Relaxed crystal structures

AcH2I (P-3m1), relaxed in r2SCAN+rVV10:
{"group": "P-3m1", "cell": {"a": 4.274, "c": 11.651}, "sites": [["Ac", "2d", "1/3", "2/3", 0.1537], ["H", "2c", 0, 0, 0.1352], ["H", "2d", "1/3", "2/3", 0.9368], ["I", "2d", "1/3", "2/3", 0.6489]]}
